Relaxed structures: P63/mmc Ti(0001) on Pm-3m NbIr3(100)

12 cells of Ti(0001) on 6 of NbIr3(100), with [11-20] along [012]; the film is strained by +4.3% and −2.6% in the plane and −0.9% along its normal. The learned potential PET-MAD placed the film on the substrate, for up to three pairs of terminations. DFT then relaxed up to 6 Å on each side of the interface, with the rest of the substrate held and the rest of the film rigid, and the same atoms of each slab alone.

The interface (Ir54Nb18Ti60), relaxed in r2SCAN+rVV10:
132
Lattice="3.8878 7.7755 0 -7.7755 7.7755 0 0 0 34.56" pbc="T T F"
Nb -3.882 3.886 6.971
Nb 0.006 3.886 6.971
Ir -1.941 5.827 6.989
Ir 1.947 5.827 6.989
Nb -7.77 7.773 6.971
Nb -3.882 7.774 6.971
Nb 0.006 7.774 6.971
Ir -5.828 9.715 6.989
Ir -1.941 9.715 6.989
Ir 1.947 9.715 6.989
Nb -3.882 11.661 6.971
Ir -1.941 13.603 6.989
Ir 0.002 1.939 8.857
Ir -1.942 3.886 8.857
Ir -3.886 5.826 8.857
Ir 0.002 5.826 8.857
Ir -5.829 7.774 8.857
Ir -1.942 7.774 8.857
Ir 1.946 7.774 8.857
Ir -3.886 9.714 8.857
Ir 0.002 9.714 8.857
Ir -5.829 11.662 8.857
Ir -1.941 11.662 8.857
Ir -3.886 13.602 8.857
Ir -1.944 5.83 10.819
Ir 1.944 5.83 10.819
Ir -5.832 9.718 10.819
Ir -1.944 9.718 10.819
Ir 1.944 9.718 10.819
Ir -1.944 13.606 10.819
Nb -3.886 3.888 10.868
Nb 0.002 3.888 10.868
Nb -7.773 7.775 10.868
Nb -3.886 7.775 10.868
Nb 0.002 7.775 10.868
Nb -3.885 11.663 10.868
Ir 0 1.939 12.76
Ir -1.938 3.884 12.768
Ir 1.938 3.888 12.768
Ir -3.884 5.826 12.758
Ir -0.001 5.83 12.762
Ir -5.828 7.775 12.759
Ir -1.945 7.776 12.77
Ir 1.944 7.773 12.761
Ir -3.888 9.727 12.76
Ir 0.004 9.72 12.769
Ir -1.94 11.664 12.759
Ir -3.89 13.607 12.766
Ir -5.817 5.828 14.705
Ir -1.934 5.822 14.722
Ir 1.928 5.827 14.721
Nb -3.877 7.775 14.743
Nb 0.003 7.768 14.732
Ir -5.842 9.723 14.718
Ir -1.942 9.735 14.71
Ir 1.949 9.712 14.724
Nb -3.896 11.659 14.731
Nb -3.874 3.883 14.756
Nb 0.001 3.888 14.783
Nb -3.886 15.548 14.759
Ir -5.781 7.757 16.639
Ir -1.955 7.806 16.635
Ir -3.91 9.739 16.644
Ir -3.897 13.591 16.627
Ir 0.022 1.912 16.688
Ir -1.916 3.844 16.686
Ir 1.922 3.908 16.675
Ir -3.856 5.815 16.659
Ir -0.027 5.85 16.706
Ir 1.939 7.777 16.657
Ir -0.008 9.713 16.652
Ir -1.937 11.691 16.687
Ti -3.754 7.765 18.421
Ti -3.652 15.294 18.374
Ti 0.008 3.794 18.539
Ti 0.245 11.364 18.535
Ti -5.546 5.641 18.627
Ti -1.936 5.779 18.642
Ti -5.736 9.678 18.638
Ti -2.328 10.135 18.55
Ti -4.235 12.05 18.639
Ti 1.557 6.217 18.657
Ti -0.458 8.185 18.658
Ti 2.136 9.293 18.707
Ti 0.647 2.198 20.882
Ti -2.034 2.882 20.95
Ti 2.087 4.693 20.897
Ti -3.697 5.237 20.891
Ti 3.405 7.377 20.932
Ti -5.382 7.637 20.88
Ti -2.288 7.764 20.884
Ti -4.125 10.165 20.901
Ti -0.952 10.275 20.905
Ti -0.61 5.317 20.968
Ti 0.68 7.847 21.001
Ti -2.763 12.711 20.982
Ti -3.409 3.411 23.19
Ti -0.493 3.411 23.19
Ti -5.029 6.003 23.19
Ti -2.113 6.003 23.19
Ti 0.803 6.003 23.19
Ti -6.649 8.595 23.19
Ti -3.733 8.595 23.19
Ti -0.817 8.595 23.19
Ti 2.099 8.595 23.19
Ti -5.353 11.187 23.19
Ti -2.437 11.187 23.19
Ti -4.057 13.779 23.19
Ti -2.022 2.513 25.527
Ti 0.894 2.513 25.527
Ti -3.642 5.105 25.527
Ti -0.726 5.105 25.527
Ti 2.19 5.105 25.527
Ti -5.261 7.697 25.527
Ti -2.346 7.697 25.527
Ti 0.57 7.697 25.527
Ti 3.486 7.697 25.527
Ti -3.966 10.289 25.527
Ti -1.05 10.289 25.527
Ti -2.67 12.88 25.527
Ti -0.537 3.407 27.68
Ti -5.072 5.999 27.68
Ti -2.157 5.999 27.68
Ti 0.759 5.999 27.68
Ti -6.692 8.591 27.68
Ti -3.777 8.591 27.68
Ti -0.861 8.591 27.68
Ti 2.055 8.591 27.68
Ti -5.396 11.183 27.68
Ti -2.481 11.183 27.68
Ti 0.435 11.183 27.68
Ti -4.101 13.775 27.68

The strained slab of P63/mmc Ti(0001) alone (Ti60), relaxed in r2SCAN+rVV10:
60
Lattice="3.8878 7.7755 0 -7.7755 7.7755 0 0 0 22.4" pbc="T T F"
Ti -3.026 3.553 6.748
Ti -0.11 3.553 6.746
Ti -4.646 6.144 6.747
Ti -1.73 6.143 6.749
Ti 1.185 6.144 6.748
Ti -3.349 8.736 6.748
Ti -0.433 8.735 6.747
Ti 2.483 8.735 6.749
Ti -4.97 11.329 6.748
Ti -2.054 11.328 6.75
Ti -3.674 13.921 6.747
Ti -6.265 8.736 6.75
Ti -0.011 0.034 8.883
Ti -1.631 2.628 8.882
Ti 1.283 2.629 8.882
Ti -3.253 5.219 8.883
Ti -0.335 5.218 8.883
Ti 2.581 5.22 8.882
Ti -4.87 7.81 8.883
Ti -1.954 7.811 8.882
Ti 0.96 7.811 8.883
Ti -3.577 10.402 8.882
Ti -0.659 10.401 8.882
Ti -2.28 12.996 8.882
Ti -2.993 3.559 11.202
Ti -0.077 3.559 11.202
Ti -4.612 6.151 11.202
Ti -1.697 6.151 11.202
Ti 1.219 6.151 11.202
Ti -6.232 8.743 11.202
Ti -3.317 8.743 11.202
Ti -0.401 8.743 11.202
Ti 2.515 8.743 11.202
Ti -4.936 11.335 11.202
Ti -2.021 11.335 11.202
Ti -3.641 13.927 11.202
Ti 0.015 0.07 13.538
Ti -1.605 2.661 13.538
Ti 1.31 2.661 13.538
Ti -3.225 5.253 13.538
Ti -0.31 5.253 13.538
Ti 2.606 5.253 13.538
Ti -4.845 7.845 13.538
Ti -1.929 7.845 13.538
Ti 0.986 7.845 13.538
Ti -3.549 10.437 13.538
Ti -0.634 10.437 13.538
Ti -2.253 13.029 13.538
Ti -3.036 3.556 15.692
Ti -0.12 3.556 15.692
Ti -4.656 6.148 15.692
Ti -1.74 6.148 15.692
Ti 1.175 6.148 15.692
Ti -6.276 8.739 15.692
Ti -3.36 8.739 15.692
Ti -0.444 8.739 15.692
Ti 2.471 8.739 15.692
Ti -4.98 11.331 15.692
Ti -2.064 11.331 15.692
Ti -3.684 13.923 15.692

The interface (Ir54Nb18Ti60), relaxed in r2SCAN+rVV10:
132
Lattice="3.8878 7.7755 0 -7.7755 7.7755 0 0 0 34.56" pbc="T T F"
Ir 0.003 1.945 6.863
Ir -1.94 3.885 6.863
Ir -3.885 5.832 6.863
Ir 0.003 5.832 6.863
Ir -5.828 7.773 6.863
Ir -1.94 7.773 6.863
Ir 1.948 7.773 6.863
Ir -3.885 9.72 6.863
Ir 0.003 9.72 6.863
Ir -5.828 11.661 6.863
Ir -1.94 11.661 6.863
Ir -3.885 13.608 6.863
Nb -3.886 3.889 8.627
Nb 0.002 3.889 8.627
Nb -7.774 7.777 8.627
Nb -3.886 7.777 8.627
Nb 0.002 7.777 8.627
Nb -3.886 11.665 8.627
Ir -1.944 5.83 8.686
Ir 1.943 5.83 8.686
Ir -5.832 9.717 8.686
Ir -1.944 9.717 8.686
Ir 1.943 9.718 8.686
Ir -1.944 13.605 8.686
Ir 0 1.942 10.664
Ir -1.945 3.887 10.665
Ir 1.943 3.887 10.665
Ir -3.888 5.83 10.664
Ir 0 5.83 10.664
Ir -5.833 7.775 10.665
Ir -1.945 7.775 10.665
Ir 1.943 7.775 10.665
Ir -3.888 9.718 10.664
Ir 0 9.718 10.664
Ir -1.945 11.663 10.665
Ir -3.888 13.606 10.664
Nb 0.001 3.888 12.555
Ir -5.83 5.829 12.596
Ir -1.944 5.83 12.599
Ir 1.942 5.833 12.598
Nb -3.882 7.774 12.555
Nb 0.001 7.774 12.563
Nb 3.881 7.777 12.552
Ir -5.834 9.72 12.594
Ir -1.941 9.719 12.598
Ir 1.942 9.718 12.598
Nb -3.887 11.662 12.562
Nb -0.003 11.661 12.557
Ir -0.007 1.945 14.537
Ir -3.885 5.825 14.534
Ir -1.948 3.884 14.575
Ir 1.921 3.886 14.551
Ir -0.009 5.834 14.562
Ir -5.828 7.775 14.552
Ir -1.964 7.773 14.557
Ir 1.959 7.774 14.556
Ir -3.885 9.731 14.556
Ir 0.004 9.706 14.562
Ir -1.918 11.667 14.564
Ir -3.883 13.607 14.556
Nb -3.829 3.845 16.419
Nb -0.057 3.904 16.418
Nb -7.698 7.77 16.401
Nb -3.945 7.787 16.395
Nb -0.017 7.767 16.393
Nb -3.886 11.689 16.368
Ir -5.802 5.808 16.546
Ir 1.944 5.845 16.519
Ir -1.953 9.715 16.536
Ir -5.84 9.757 16.5
Ir -1.975 5.854 16.568
Ir 1.962 9.673 16.559
Ti -4.323 10.071 18.546
Ti 0.048 1.923 18.637
Ti 1.691 4.256 18.637
Ti 2.208 7.222 18.579
Ti -3.36 13.381 18.647
Ti -3.907 5.801 18.669
Ti -0.514 6.174 18.669
Ti -2.292 8.305 18.657
Ti 0.439 9.226 18.697
Ti -1.671 11.247 18.655
Ti -2.002 3.791 18.814
Ti -5.723 7.885 18.801
Ti 0.168 4.66 20.871
Ti -6.039 10.079 20.886
Ti -1.724 12.977 20.947
Ti -1.313 2.158 20.967
Ti -2.481 5.255 21.002
Ti -7.352 7.525 20.957
Ti -4.144 7.681 20.976
Ti -1.261 7.829 21.033
Ti -2.999 10.251 20.954
Ti -0.089 10.564 20.961
Ti -4.658 12.658 20.998
Ti 1.441 7.348 21.068
Ti -2.406 3.333 23.242
Ti 0.51 3.333 23.242
Ti -4.026 5.925 23.242
Ti -1.11 5.925 23.242
Ti 1.806 5.925 23.242
Ti -5.646 8.517 23.242
Ti -2.73 8.517 23.242
Ti 0.186 8.517 23.242
Ti 3.102 8.517 23.242
Ti -4.35 11.109 23.242
Ti -1.434 11.109 23.242
Ti -3.054 13.701 23.242
Ti -1.019 2.435 25.579
Ti -2.639 5.027 25.579
Ti 0.277 5.027 25.579
Ti -7.174 7.619 25.579
Ti -4.258 7.619 25.579
Ti -1.343 7.619 25.579
Ti 1.573 7.619 25.579
Ti -5.878 10.211 25.579
Ti -2.963 10.211 25.579
Ti -0.047 10.211 25.579
Ti -4.582 12.803 25.579
Ti -1.667 12.803 25.579
Ti -2.45 3.329 27.733
Ti 0.466 3.33 27.733
Ti -4.069 5.921 27.733
Ti -1.154 5.921 27.733
Ti 1.762 5.921 27.733
Ti -5.689 8.513 27.733
Ti -2.774 8.513 27.733
Ti 0.142 8.513 27.733
Ti 3.058 8.513 27.733
Ti -4.393 11.105 27.733
Ti -1.478 11.105 27.733
Ti -3.098 13.697 27.733
